Relaxed crystal structures

BaAl2Ge2 (I4/mmm), relaxed in r2SCAN:
{"group": "I4/mmm", "cell": {"a": 4.146, "c": 13.842}, "sites": [["Ba", "2a", 0, 0, 0], ["Al", "4d", 0, 0.5, 0.25], ["Ge", "4e", 0, 0, 0.3615]]}

BaIn2Pb2 (I4/mmm), relaxed in r2SCAN:
{"group": "I4/mmm", "cell": {"a": 4.954, "c": 13.816}, "sites": [["Ba", "2a", 0, 0, 0], ["In", "4d", 0, 0.5, 0.25], ["Pb", "4e", 0, 0, 0.3835]]}

BaIn2Pb2 (C2/m), relaxed in r2SCAN:
{"group": "I2/m", "cell": {"a": 8.687, "b": 4.599, "c": 8.608, "beta": 102.56}, "sites": [["Ba", "2a", 0, 0, 0], ["In", "4i", 0.1656, 0, 0.4477], ["Pb", "4i", 0.4061, 0, 0.8062]]}

CaIn2Pb2 (C2/m), relaxed in r2SCAN:
{"group": "I2/m", "cell": {"a": 8.472, "b": 4.502, "c": 7.492, "beta": 89.27}, "sites": [["Ca", "2a", 0, 0, 0], ["In", "4i", 0.1945, 0, 0.4013], ["Pb", "4i", 0.392, 0, 0.8058]]}

BaCdPb3 (I4mm), relaxed in r2SCAN:
{"group": "I4mm", "cell": {"a": 5.435, "c": 11.481}, "sites": [["Ba", "2a", 0, 0, 0], ["Cd", "2a", 0, 0, 0.6391], ["Pb", "2a", 0, 0, 0.3888], ["Pb", "4b", 0, 0.5, 0.2506]]}

BaTl2Pb2 (I4/mmm), relaxed in r2SCAN:
{"group": "I4/mmm", "cell": {"a": 5.102, "c": 13.692}, "sites": [["Ba", "2a", 0, 0, 0], ["Tl", "4d", 0, 0.5, 0.25], ["Pb", "4e", 0, 0, 0.387]]}

BaZnPb3 (Pm-3m), relaxed in r2SCAN:
{"group": "Pm-3m", "cell": {"a": 5.509}, "sites": [["Ba", "1a", 0, 0, 0], ["Zn", "1b", 0.5, 0.5, 0.5], ["Pb", "3c", 0, 0.5, 0.5]]}

BaBePb3 (Pm-3m), relaxed in r2SCAN:
{"group": "Pm-3m", "cell": {"a": 5.293}, "sites": [["Ba", "1a", 0, 0, 0], ["Be", "1b", 0.5, 0.5, 0.5], ["Pb", "3c", 0, 0.5, 0.5]]}

BaBeSn3 (Pm-3m), relaxed in r2SCAN:
{"group": "Pm-3m", "cell": {"a": 5.152}, "sites": [["Ba", "1a", 0, 0, 0], ["Be", "1b", 0.5, 0.5, 0.5], ["Sn", "3c", 0, 0.5, 0.5]]}
